Relaxed surfaces of Sc3O2Se2 (R-3m)

Miller indices refer to the conventional cell with roughly a = 3.6 Å, c = 29.4 Å. A slab's termination, or an adsorbate's site, needn't be the most stable one. Unless it was free, the lattice is the bulk crystal's, which may come from another functional.

A (10-11) slab (6 O, 9 Sc and 6 Se atoms), relaxed in RPBE:
21
Lattice="3.6895 0 0 -1.8448 10.0349 0 0 0 23.733" pbc="T T F"
Se 1.845 1.788 7.315
O 0 5.645 8.267
Sc 0 3.608 8.553
Sc 0 0.304 8.693
Sc 1.845 6.205 9.104
O 1.845 4.149 9.494
Se 0 8.531 9.62
Se 0 1.936 10.755
O 1.845 6.149 11.222
Sc 1.845 3.976 11.579
Sc 1.845 0.339 11.866
Sc 0 6.737 12.154
O 0 4.564 12.511
Se 1.845 8.777 12.978
Se 1.845 2.182 14.113
O 0 6.564 14.239
Sc 0 4.509 14.629
Sc 0 0.374 15.04
Sc 1.845 7.105 15.18
O 1.845 5.068 15.466
Se 0 8.926 16.418

A (10-11) slab with N added as an adsorbate (1 N, 12 O, 18 Sc and 12 Se atoms), relaxed in RPBE with the first 26 atoms held:
43
Lattice="7.3791 0 0 -1.8448 10.0349 0 0 0 23.733" pbc="T T F"
Se 1.845 1.788 6.065
Se 5.534 1.788 6.065
O 0 5.645 7.017
O 3.69 5.645 7.017
Sc 0 3.608 7.303
Sc 3.69 3.608 7.303
Sc 0 0.304 7.443
Sc 3.69 0.304 7.443
Sc 1.845 6.205 7.854
Sc 5.534 6.205 7.854
O 1.845 4.149 8.244
O 5.534 4.149 8.244
Se 0 8.531 8.37
Se 3.69 8.531 8.37
Se 0 1.936 9.505
Se 3.69 1.936 9.505
O 1.845 6.149 9.972
O 5.534 6.149 9.972
Sc 1.845 3.976 10.329
Sc 5.534 3.976 10.329
Sc 1.845 0.339 10.616
Sc 5.534 0.339 10.616
Sc 0 6.737 10.904
Sc 3.69 6.737 10.904
O 0 4.564 11.261
O 3.69 4.564 11.261
Se 1.829 8.865 11.826
Se 5.55 8.862 11.825
Se 1.846 2.224 12.535
O 0.006 6.538 12.91
O 3.684 6.543 12.933
Se 5.536 2.084 13.014
Sc 0.003 4.451 13.373
Sc 3.687 4.454 13.369
Sc 1.831 7.062 13.983
Sc 5.548 7.071 13.986
O 1.846 5.02 14.149
O 5.533 5.041 14.155
Sc 0.286 0.515 14.483
Sc 3.411 0.518 14.476
N 1.849 1.272 15.242
Se 3.689 8.78 15.308
Se 0.001 8.313 15.484

A (10-11) slab with N added as an adsorbate (1 N, 12 O, 18 Sc and 12 Se atoms), relaxed in RPBE with the first 26 atoms held:
43
Lattice="7.3791 0 0 -1.8448 10.0349 0 0 0 23.733" pbc="T T F"
Se 1.845 1.788 6.065
Se 5.534 1.788 6.065
O 0 5.645 7.017
O 3.69 5.645 7.017
Sc 0 3.608 7.303
Sc 3.69 3.608 7.303
Sc 0 0.304 7.443
Sc 3.69 0.304 7.443
Sc 1.845 6.205 7.854
Sc 5.534 6.205 7.854
O 1.845 4.149 8.244
O 5.534 4.149 8.244
Se 0 8.531 8.37
Se 3.69 8.531 8.37
Se 0 1.936 9.505
Se 3.69 1.936 9.505
O 1.845 6.149 9.972
O 5.534 6.149 9.972
Sc 1.845 3.976 10.329
Sc 5.534 3.976 10.329
Sc 1.845 0.339 10.616
Sc 5.534 0.339 10.616
Sc 0 6.737 10.904
Sc 3.69 6.737 10.904
O 0 4.564 11.261
O 3.69 4.564 11.261
Se 1.829 8.807 11.803
Se 5.549 8.803 11.801
Se 1.843 2.248 12.715
Se 5.534 2.135 12.929
O 0.005 6.54 12.978
O 3.683 6.53 12.985
Sc 0.006 4.464 13.369
Sc 3.682 4.464 13.366
Sc 5.536 7.042 13.944
Sc 0.122 0.396 13.996
Sc 3.567 0.399 13.997
Sc 1.843 7.043 13.954
O 1.842 5.021 14.212
O 5.536 5.021 14.191
N 1.844 0.241 15.014
Se 3.687 8.903 15.204
Se -0.005 8.408 15.629

A (10-11) slab (12 O, 18 Sc and 12 Se atoms), relaxed in RPBE with the first 26 atoms held:
42
Lattice="7.3791 0 0 -1.8448 10.0349 0 0 0 23.733" pbc="T T F"
Se 1.845 1.788 6.065
Se 5.534 1.788 6.065
O 0 5.645 7.017
O 3.69 5.645 7.017
Sc 0 3.608 7.303
Sc 3.69 3.608 7.303
Sc 0 0.304 7.443
Sc 3.69 0.304 7.443
Sc 1.845 6.205 7.854
Sc 5.534 6.205 7.854
O 1.845 4.149 8.244
O 5.534 4.149 8.244
Se 0 8.531 8.37
Se 3.69 8.531 8.37
Se 0 1.936 9.505
Se 3.69 1.936 9.505
O 1.845 6.149 9.972
O 5.534 6.149 9.972
Sc 1.845 3.976 10.329
Sc 5.534 3.976 10.329
Sc 1.845 0.339 10.616
Sc 5.534 0.339 10.616
Sc 0 6.737 10.904
Sc 3.69 6.737 10.904
O 0 4.564 11.261
O 3.69 4.564 11.261
Se 1.845 8.777 11.729
Se 5.534 8.777 11.728
Se 1.845 2.183 12.863
Se 5.534 2.183 12.864
O 0 6.563 12.989
O 3.689 6.563 12.988
Sc 0 4.508 13.378
Sc 3.69 4.507 13.378
Sc 0.001 0.373 13.793
Sc 3.689 0.373 13.793
Sc 1.845 7.102 13.93
Sc 5.534 7.103 13.929
O 1.845 5.067 14.215
O 5.534 5.067 14.214
Se 0 8.925 15.168
Se 3.69 8.925 15.168
